Relaxed structures from a DFT study of a Si dangling bond (backed by three Si, a centre of the Pb family) near the interface of Si4O5N2 on Si(001)

They can include metastable forms and reference structures, such as a clean host or a free molecule. Learned potentials proposed many of the starting structures, and made any amorphous part.

A reaction's end (H6N22O54Si154), relaxed in r2SCAN:
236
Lattice="11.5491 0 0 0 11.5491 0 -0.5436 -0.5228 28.8671" pbc="T T T"
O 10.917 7.293 0.165
O 3.307 11.329 0.319
O 0.398 11.354 0.296
Si 10.303 11.418 0.497
Si 9.301 3.842 0.563
O 5.152 6.024 0.589
Si 4.574 7.535 0.649
Si 4.949 11.254 0.619
Si 2.199 3.558 0.651
Si 5.198 3.282 0.822
Si 9.472 7.448 1.004
Si 2.275 7.587 1.008
Si 1.849 11.354 1.114
Si 9.563 1.789 1.807
O 5.554 8.071 1.837
Si 5.473 5.235 2.033
Si 1.794 5.526 2.016
Si 9.554 9.581 1.956
Si 5.488 1.457 2.132
Si 1.84 1.828 2.229
Si 9.381 5.514 2.224
Si 5.536 9.664 2.28
Si 1.821 9.424 2.368
Si 7.585 1.72 3.259
Si 11.355 1.859 3.405
Si 7.392 5.604 3.411
Si 11.406 5.558 3.421
Si 7.618 9.653 3.383
Si 3.65 5.561 3.5
Si 11.343 9.458 3.504
Si 3.699 1.724 3.627
Si 3.689 9.568 3.731
Si 7.497 3.649 4.729
Si 7.499 7.611 4.696
Si 7.583 -0.067 4.813
Si 11.358 7.502 4.799
Si 11.365 11.448 4.776
Si 3.699 3.687 4.91
Si 11.38 3.703 4.852
Si 3.698 7.515 4.865
Si 3.641 11.447 5.047
Si 9.412 7.538 6.122
Si 1.667 -0.113 6.248
Si 9.479 -0.107 6.185
Si 1.746 3.684 6.231
Si 5.644 3.674 6.21
Si 9.416 3.7 6.155
Si 1.734 7.537 6.177
Si 5.639 7.558 6.175
Si 5.658 11.426 6.216
Si 5.648 5.631 7.543
Si 9.426 5.637 7.521
Si 1.707 9.475 7.529
Si 5.617 9.481 7.546
Si 9.446 9.479 7.502
Si 1.722 1.782 7.607
Si 5.627 1.768 7.587
Si 9.457 1.791 7.563
Si 1.743 5.632 7.568
Si 3.679 1.755 8.913
Si 7.54 1.761 8.934
Si 3.695 5.64 8.905
Si 7.544 5.649 8.924
Si 11.353 5.635 8.917
Si 3.647 9.494 8.864
Si 7.54 9.491 8.902
Si 11.357 9.483 8.9
Si 11.364 1.777 8.956
Si 3.682 3.683 10.246
Si 7.548 3.704 10.237
Si -0.179 -0.164 10.311
Si 3.657 -0.167 10.273
Si 7.528 -0.159 10.312
Si -0.18 3.698 10.286
Si -0.177 7.585 10.27
Si 3.657 7.599 10.253
Si 7.535 7.588 10.276
Si 5.562 -0.156 11.646
Si 1.766 3.663 11.627
Si 5.624 3.736 11.569
Si 9.435 3.65 11.615
Si 9.463 7.612 11.632
Si 5.584 7.675 11.604
Si 1.766 -0.19 11.682
Si 9.452 -0.157 11.685
Si 1.742 7.555 11.654
Si 9.482 5.618 12.843
Si 5.542 5.708 12.842
Si 5.619 1.811 12.928
Si 1.696 1.743 13.043
Si 1.746 5.583 12.967
Si 9.438 1.762 13.051
Si 1.783 9.449 13.089
Si 5.616 9.536 13.112
Si 9.454 9.497 13.085
Si 7.516 5.777 14.044
Si 3.692 2.039 14.259
Si -0.221 5.433 14.261
Si 3.694 5.656 14.303
Si 7.473 1.728 14.382
Si -0.159 9.431 14.433
Si -0.209 1.682 14.466
Si 3.704 9.397 14.515
Si 7.554 9.624 14.518
H 4.114 0.735 15.026
Si 7.334 3.86 15.287
Si -0.128 7.361 15.54
Si 7.525 7.547 15.596
Si -0.269 3.595 15.839
Si 3.602 3.817 15.792
Si -0.135 -0.236 15.867
Si 3.723 7.434 15.883
Si 7.613 -0.024 16.062
Si 3.624 11.131 16.106
Si 9.067 3.854 16.759
Si 5.637 4.438 16.807
Si 9.481 7.082 16.786
Si 1.671 6.856 16.946
Si 1.743 0.387 17.048
Si 5.781 6.792 16.959
Si 1.672 4.344 17.082
Si 5.604 -0.105 17.388
N 9.281 5.424 17.421
Si 9.691 -0.044 17.494
O 8.301 2.75 17.782
O 1.378 7.816 18.247
O 5.434 10.069 18.327
N 5.655 1.323 18.442
O 6.039 3.934 18.351
N 9.753 7.633 18.426
O 6.282 6.963 18.516
O 9.438 10.232 18.473
O 10.234 1.112 18.558
Si 6.903 2.581 18.615
O 1.956 3.7 18.565
Si 9.691 6.004 18.959
Si 1.841 -0.032 19.325
Si 9.368 8.935 19.438
O 11.125 5.443 19.466
N 3.559 -0.12 19.628
O 3.409 8.653 19.611
Si 4.424 9.923 19.625
Si 1.794 8.381 19.698
Si 4.528 1.311 19.8
Si 7.126 7.051 19.903
N 1.028 1.489 20.003
Si 1.905 3.03 20.048
N 7.783 8.654 20.042
N 1.169 10.002 20.035
Si 10.858 1.322 20.065
O 7.405 2.306 20.119
N 8.475 5.913 20.134
N 3.476 2.521 20.574
O 1.334 7.112 20.698
O 7.544 -0.312 20.823
Si 0.437 5.704 20.826
O 10.364 9.026 20.769
O 10.581 -0.008 20.934
O 10.125 2.506 20.906
H 6.127 6.814 20.945
O 5.393 9.689 20.901
O 1.321 4.3 20.985
Si 7.006 9.735 21.105
Si 7.039 1.176 21.249
Si -0.106 10.198 21.177
N 5.36 1.157 21.353
Si 9.004 5.638 21.741
N 10.738 5.861 22.037
H 2.894 0.522 22.097
Si 3.871 1.612 22.08
O 8.604 4.154 22.243
Si 9.237 2.672 22.276
O 7.984 1.647 22.473
O 8.096 6.691 22.57
O 7.339 9.273 22.636
O 0.548 10.367 22.666
Si 7.235 7.815 23.335
O 5.646 7.431 23.374
O 10.169 2.452 23.568
O 3.943 2.052 23.651
H 1.256 4.731 23.734
Si 10.955 6.159 23.723
O 10.794 7.745 24.072
Si 1.009 10.89 24.157
H 7.077 4.378 24.341
N 0.859 5.462 24.31
O 3.228 8.094 24.337
O 2.516 -0.068 24.374
O 9.647 5.531 24.472
O 0.054 0.555 24.621
Si 4.708 7.516 24.69
Si 3.581 1.041 24.917
Si 10.489 1.671 24.941
N 7.837 7.745 24.938
N 0.877 9.485 25.125
N 7.109 4.95 25.174
Si 8.384 6.082 25.328
Si 10.904 8.756 25.342
O 4.917 0.275 25.42
O 4.6 6.031 25.375
O 9.788 9.918 25.431
Si 2.195 8.505 25.542
O 9.21 0.927 25.603
N 5.378 8.623 25.825
O 11.008 2.786 25.977
Si 1.349 5.551 25.964
Si 7.059 8.833 26.044
N 7.273 10.555 26.026
O 3.03 1.95 26.139
Si 5.731 5.147 26.168
O 1.811 7.079 26.216
Si 8.901 11.02 26.24
O 2.478 4.471 26.394
Si 5.934 -0.077 26.652
O 10.879 7.916 26.72
O 2.956 9.383 26.655
N 5.096 3.674 26.793
Si 3.403 3.288 27.013
N 0.006 5.258 27.01
N 8.869 6.153 26.954
Si 4.451 9.107 27.172
O 6.494 1.301 27.301
Si -0.392 3.617 27.347
O 6.291 6.036 27.419
Si 10.459 6.512 27.427
O 7.451 8.384 27.564
O 9.226 11.015 27.834
Si 6.081 2.755 27.924
N 5.099 10.544 27.879
Si 7.624 6.796 27.954
O 0.725 2.831 28.199
O 4.375 7.894 28.221
O 9.892 3.594 28.319
O 7.433 3.451 28.475
H 1.212 7.309 28.52
N 3.192 2.988 28.729

A reaction's end (H6N22O54Si154), relaxed in HSE06:
236
Lattice="11.5491 0 0 0 11.5491 0 -0.5436 -0.5228 28.8671" pbc="T T T"
O 10.914 7.281 0.158
O 3.299 11.318 0.342
O 0.391 11.352 0.324
Si 10.299 11.416 0.52
Si 9.3 3.83 0.57
O 5.15 6.03 0.612
Si 4.94 11.248 0.631
Si 2.196 3.564 0.662
Si 4.572 7.539 0.675
Si 5.18 3.29 0.829
Si 9.474 7.443 0.998
Si 2.273 7.583 1.039
Si 1.843 11.351 1.135
Si 9.565 1.787 1.828
O 5.552 8.075 1.859
Si 5.466 5.237 2.049
Si 1.798 5.522 2.043
Si 9.556 9.573 1.97
Si 5.48 1.46 2.135
Si 1.842 1.829 2.24
Si 9.381 5.512 2.225
Si 5.532 9.665 2.298
Si 1.816 9.422 2.393
Si 7.581 1.719 3.266
Si 11.357 1.859 3.421
Si 7.393 5.599 3.421
Si 11.402 5.555 3.435
Si 7.618 9.649 3.395
Si 3.65 5.561 3.521
Si 11.337 9.452 3.526
Si 3.699 1.724 3.639
Si 3.688 9.567 3.749
Si 7.497 3.645 4.739
Si 7.499 7.606 4.707
Si 7.583 -0.067 4.821
Si 11.354 7.494 4.819
Si 11.363 11.448 4.788
Si 3.701 3.684 4.924
Si 11.378 3.702 4.868
Si 3.698 7.514 4.883
Si 3.641 11.449 5.06
Si 9.405 7.53 6.14
Si 9.477 -0.106 6.195
Si 1.747 3.683 6.242
Si 5.646 3.671 6.221
Si 9.413 3.698 6.167
Si 1.734 7.533 6.192
Si 5.643 7.555 6.188
Si 5.66 11.425 6.224
Si 1.666 -0.114 6.258
Si 9.418 5.628 7.543
Si 1.708 9.475 7.537
Si 9.444 9.478 7.51
Si 1.723 1.781 7.616
Si 5.628 1.765 7.597
Si 9.454 1.792 7.574
Si 1.745 5.628 7.582
Si 5.649 5.626 7.555
Si 5.619 9.481 7.554
Si 3.68 1.753 8.921
Si 7.538 1.759 8.946
Si 3.699 5.634 8.916
Si 11.354 5.632 8.927
Si 3.649 9.497 8.87
Si 7.54 9.491 8.911
Si 11.357 9.487 8.903
Si 11.364 1.78 8.961
Si 7.534 5.631 8.951
Si -0.174 -0.161 10.312
Si 3.66 -0.168 10.283
Si 7.526 -0.16 10.321
Si -0.174 3.698 10.294
Si 3.686 3.678 10.258
Si 7.523 3.683 10.275
Si -0.174 7.589 10.271
Si 3.661 7.599 10.252
Si 7.533 7.585 10.28
Si 9.438 3.647 11.615
Si 1.773 3.662 11.632
Si 5.599 3.685 11.625
Si 9.464 7.611 11.627
Si 5.583 7.664 11.606
Si 1.764 -0.169 11.686
Si 5.566 -0.159 11.661
Si 9.458 -0.153 11.682
Si 1.748 7.563 11.651
Si 9.484 5.618 12.836
Si 5.537 5.697 12.838
Si 5.564 1.76 13.013
Si 1.757 5.591 12.957
Si 1.747 1.76 13.055
Si 9.445 1.764 13.053
Si 1.803 9.464 13.078
Si 5.616 9.525 13.109
Si 9.449 9.497 13.075
Si 7.515 5.778 14.029
Si -0.211 5.444 14.244
Si 3.697 5.675 14.3
Si -0.182 1.716 14.436
Si 7.481 1.727 14.377
Si 3.675 1.815 14.431
Si -0.152 9.424 14.398
Si 3.713 9.46 14.523
Si 7.556 9.628 14.513
Si 7.331 3.865 15.275
Si -0.124 7.366 15.526
Si 7.531 7.545 15.578
Si 3.613 3.812 15.737
Si -0.185 -0.228 15.804
Si 3.731 -0.097 15.81
Si -0.264 3.622 15.827
Si 3.741 7.469 15.863
Si 7.617 -0.009 16.054
Si 9.065 3.864 16.743
Si 5.625 4.447 16.786
Si 9.484 7.078 16.768
Si 5.787 6.797 16.942
Si 1.692 6.877 16.917
Si 1.746 0.192 17.016
H 1.729 1.692 17.011
Si 1.705 4.373 17.055
Si 5.571 -0.034 17.309
N 9.289 5.428 17.413
Si 9.679 -0.035 17.472
O 8.294 2.757 17.76
O 1.392 7.836 18.223
O 5.354 10.121 18.206
O 6.037 3.949 18.33
N 5.641 1.349 18.423
N 9.757 7.637 18.403
O 9.468 10.234 18.445
O 10.238 1.114 18.535
O 1.978 3.713 18.542
O 6.294 6.978 18.496
Si 6.896 2.598 18.594
Si 9.695 6.015 18.947
Si 1.843 -0.047 19.352
Si 9.383 8.942 19.412
O 11.124 5.458 19.463
N 3.557 -0.096 19.609
O 3.418 8.675 19.566
Si 4.425 9.95 19.551
Si 1.813 8.375 19.68
Si 4.535 1.328 19.787
N 1.043 1.492 19.94
Si 7.139 7.072 19.88
Si 10.868 1.318 20.035
Si 1.918 3.044 20.021
N 7.799 8.674 20.012
N 1.191 9.992 20.04
O 7.402 2.311 20.094
N 8.483 5.936 20.126
N 3.476 2.527 20.567
O 1.357 7.108 20.673
O 10.378 9.03 20.742
O 7.553 -0.3 20.826
Si 0.441 5.712 20.815
O 5.411 9.715 20.807
O 10.618 -0.011 20.906
O 10.147 2.485 20.904
H 6.138 6.847 20.926
O 1.319 4.303 20.961
Si 7.012 9.746 21.072
Si 7.042 1.191 21.229
Si -0.093 10.19 21.171
N 5.363 1.17 21.334
Si 9.013 5.654 21.732
N 10.748 5.886 22.029
H 2.901 0.52 22.082
Si 3.875 1.613 22.068
O 8.64 4.159 22.215
Si 9.25 2.671 22.265
O 7.981 1.669 22.451
O 8.084 6.69 22.56
O 7.304 9.262 22.602
O 0.548 10.361 22.661
Si 7.215 7.812 23.319
O 5.629 7.429 23.373
O 3.951 2.041 23.64
O 10.155 2.438 23.573
H 1.25 4.741 23.727
Si 10.952 6.171 23.721
O 10.792 7.751 24.084
Si 1.006 10.886 24.154
H 7.074 4.377 24.347
N 0.847 5.462 24.309
O 3.225 8.084 24.346
O 2.506 -0.055 24.363
O 9.634 5.545 24.45
O 0.041 0.541 24.61
Si 4.705 7.511 24.698
Si 3.582 1.042 24.911
Si 10.482 1.657 24.945
N 7.818 7.751 24.922
N 0.88 9.483 25.123
N 7.109 4.954 25.174
Si 8.377 6.094 25.314
O 4.905 0.262 25.422
O 4.608 6.028 25.382
Si 10.908 8.755 25.356
Si 2.192 8.493 25.548
O 9.784 9.905 25.466
O 9.212 0.911 25.617
N 5.37 8.619 25.834
O 11.012 2.764 25.985
Si 1.34 5.542 25.962
Si 7.05 8.833 26.042
N 7.266 10.554 26.039
O 3.042 1.959 26.128
Si 5.738 5.146 26.175
O 1.803 7.068 26.215
Si 8.896 11.012 26.265
O 2.47 4.466 26.388
Si 5.917 -0.084 26.659
O 10.897 7.908 26.727
O 2.951 9.363 26.665
N 5.096 3.679 26.803
N 8.872 6.167 26.936
Si 3.402 3.292 27.013
N -0.005 5.245 27.003
Si 4.445 9.097 27.186
O 6.462 1.297 27.307
Si -0.404 3.607 27.349
O 6.302 6.029 27.426
Si 10.46 6.507 27.423
O 7.45 8.38 27.555
Si 6.066 2.751 27.937
Si 7.632 6.798 27.944
N 5.086 10.537 27.888
O 9.218 11.014 27.858
O 0.705 2.842 28.225
O 4.37 7.897 28.247
O 9.868 3.582 28.304
O 7.419 3.422 28.505
H 1.213 7.287 28.547
N 3.182 2.996 28.727

A reaction's end (H6N22O54Si154), relaxed in HSE06:
236
Lattice="11.5491 0 0 0 11.5491 0 -0.5436 -0.5228 28.8671" pbc="T T T"
O 10.92 7.277 0.159
O 3.304 11.323 0.34
O 0.395 11.357 0.321
Si 10.304 11.416 0.52
Si 9.305 3.828 0.567
O 5.153 6.03 0.611
Si 4.944 11.249 0.627
Si 2.2 3.564 0.664
Si 4.577 7.539 0.675
Si 5.183 3.288 0.829
Si 9.481 7.443 0.998
Si 2.277 7.583 1.036
Si 1.848 11.354 1.131
Si 9.571 1.787 1.827
O 5.556 8.075 1.86
Si 5.471 5.236 2.047
Si 1.804 5.523 2.042
Si 9.563 9.573 1.968
Si 5.485 1.459 2.135
Si 1.848 1.831 2.241
Si 9.388 5.51 2.223
Si 5.538 9.667 2.293
Si 1.82 9.425 2.385
Si 7.587 1.72 3.265
Si 11.363 1.861 3.42
Si 7.4 5.6 3.417
Si 11.408 5.557 3.433
Si 7.625 9.652 3.389
Si 3.656 5.564 3.519
Si 11.344 9.455 3.522
Si 3.706 1.726 3.638
Si 3.691 9.574 3.741
Si 7.503 3.647 4.736
Si 7.506 7.61 4.7
Si 7.59 -0.067 4.818
Si 11.362 7.498 4.814
Si 11.37 11.45 4.787
Si 3.709 3.688 4.922
Si 11.386 3.704 4.866
Si 3.703 7.522 4.872
Si 3.647 11.451 5.057
Si 9.414 7.535 6.133
Si 9.484 -0.104 6.193
Si 1.754 3.687 6.239
Si 5.653 3.674 6.219
Si 9.42 3.702 6.164
Si 1.743 7.539 6.185
Si 5.646 7.565 6.175
Si 5.665 11.426 6.22
Si 1.673 -0.112 6.256
Si 5.652 5.641 7.538
Si 9.428 5.635 7.535
Si 1.718 9.477 7.535
Si 9.453 9.479 7.507
Si 1.732 1.784 7.612
Si 5.633 1.765 7.592
Si 9.461 1.795 7.569
Si 1.755 5.636 7.574
Si 5.627 9.484 7.551
Si 3.688 1.752 8.92
Si 7.544 1.762 8.939
Si 3.709 5.642 8.908
Si 11.365 5.644 8.918
Si 7.535 5.657 8.928
Si 3.658 9.496 8.87
Si 7.549 9.495 8.906
Si 11.367 9.487 8.901
Si 11.372 1.784 8.954
Si 3.699 3.684 10.246
Si 7.506 3.708 10.233
Si -0.162 -0.157 10.305
Si 3.673 -0.17 10.285
Si 7.536 -0.158 10.318
Si -0.163 3.707 10.279
Si -0.161 7.594 10.274
Si 3.673 7.598 10.254
Si 7.545 7.593 10.282
Si 1.787 3.671 11.619
Si 5.609 3.695 11.617
Si 9.42 3.703 11.552
Si 9.478 7.634 11.633
Si 5.596 7.669 11.609
Si 1.771 -0.187 11.684
Si 5.582 -0.162 11.662
Si 9.472 -0.143 11.675
Si 1.761 7.559 11.656
Si 9.484 5.633 12.831
Si 5.542 5.7 12.84
Si 1.812 1.756 13.03
Si 5.583 1.766 12.998
Si 9.402 1.828 12.964
Si 1.768 5.585 12.967
Si 1.832 9.453 13.091
Si 5.626 9.526 13.117
Si 9.466 9.518 13.093
Si 7.521 5.784 14.033
Si -0.214 5.408 14.239
Si -0.188 1.931 14.269
Si 3.708 5.665 14.312
Si 7.498 1.737 14.369
Si 3.717 1.794 14.444
Si -0.122 9.364 14.408
Si 3.734 9.467 14.548
Si 7.567 9.633 14.522
H 10.961 0.557 14.949
Si 7.34 3.868 15.277
Si -0.115 7.314 15.537
Si 7.537 7.547 15.586
Si 3.629 3.788 15.739
Si 3.72 -0.096 15.846
Si -0.252 3.61 15.881
Si 3.745 7.466 15.871
Si 7.652 -0.003 16.053
Si -0.006 11.01 16.104
Si 9.06 3.857 16.757
Si 5.633 4.443 16.793
Si 9.483 7.073 16.784
Si 1.706 6.848 16.929
Si 5.789 6.794 16.949
Si 1.786 0.468 17.009
Si 1.737 4.343 17.065
Si 5.582 -0.031 17.314
N 9.292 5.421 17.424
Si 9.689 -0.082 17.538
O 8.297 2.749 17.77
O 1.377 7.809 18.221
O 5.37 10.127 18.217
O 6.05 3.951 18.336
N 5.643 1.353 18.425
N 9.743 7.636 18.421
O 6.296 6.97 18.503
O 9.359 10.23 18.521
O 10.232 1.091 18.57
Si 6.898 2.592 18.606
O 1.982 3.703 18.554
Si 9.69 6.009 18.96
Si 1.83 -0.009 19.296
O 11.124 5.458 19.468
O 3.403 8.68 19.547
Si 9.354 8.918 19.459
Si 4.41 9.955 19.544
N 3.544 -0.093 19.596
Si 1.796 8.392 19.663
Si 4.523 1.326 19.783
Si 7.12 7.038 19.901
N 1.027 1.505 19.986
Si 1.909 3.044 20.039
N 1.169 10.012 20.001
Si 10.863 1.318 20.073
O 7.404 2.299 20.103
N 8.478 5.914 20.135
N 7.778 8.635 20.066
N 3.472 2.527 20.573
O 1.341 7.129 20.674
O 7.538 -0.317 20.842
Si 0.442 5.724 20.818
O 10.377 9.025 20.763
O 5.386 9.707 20.81
O 10.605 -0.011 20.943
O 10.124 2.488 20.921
H 6.11 6.78 20.93
O 1.324 4.319 20.968
Si 6.983 9.734 21.093
Si 7.031 1.178 21.236
Si -0.087 10.192 21.166
N 5.353 1.161 21.33
Si 9.009 5.647 21.743
N 10.743 5.883 22.033
H 2.894 0.514 22.083
Si 3.868 1.606 22.066
O 8.623 4.159 22.239
Si 9.229 2.668 22.282
O 7.963 1.663 22.463
O 8.083 6.695 22.561
O 7.271 9.265 22.628
O 0.576 10.347 22.651
Si 7.208 7.806 23.328
O 5.626 7.406 23.38
O 3.95 2.037 23.639
O 10.14 2.437 23.585
H 1.26 4.752 23.72
Si 10.951 6.168 23.722
O 10.79 7.748 24.086
Si 1.013 10.878 24.145
N 0.847 5.46 24.31
O 3.225 8.078 24.35
O 2.509 -0.06 24.369
H 7.074 4.375 24.352
O 9.635 5.542 24.454
O 0.038 0.532 24.593
Si 4.703 7.503 24.703
Si 3.584 1.039 24.91
Si 10.486 1.649 24.946
N 7.817 7.746 24.928
N 0.88 9.479 25.123
N 7.109 4.951 25.179
Si 8.378 6.091 25.319
O 4.91 0.262 25.421
O 4.605 6.024 25.395
Si 10.909 8.752 25.357
Si 2.192 8.489 25.55
O 9.785 9.9 25.47
O 9.219 0.907 25.627
N 5.37 8.617 25.834
O 11.028 2.751 25.985
Si 1.342 5.538 25.961
Si 7.05 8.83 26.044
N 7.268 10.551 26.041
O 3.046 1.955 26.13
Si 5.739 5.144 26.181
O 1.805 7.064 26.218
Si 8.897 11.007 26.269
O 2.471 4.462 26.389
Si 5.92 -0.085 26.657
O 10.9 7.904 26.728
O 2.95 9.36 26.667
N 5.099 3.675 26.805
N 8.874 6.164 26.94
Si 3.404 3.289 27.012
N -0.004 5.239 27.001
Si 4.445 9.097 27.184
O 6.467 1.295 27.308
Si -0.399 3.6 27.346
O 6.305 6.025 27.432
Si 10.464 6.503 27.423
O 7.449 8.378 27.558
Si 6.069 2.747 27.937
Si 7.635 6.797 27.947
N 5.088 10.537 27.886
O 9.216 11.006 27.862
O 0.707 2.84 28.231
O 4.374 7.898 28.248
O 9.867 3.572 28.294
O 7.419 3.421 28.509
H 1.219 7.285 28.544
N 3.185 2.994 28.729
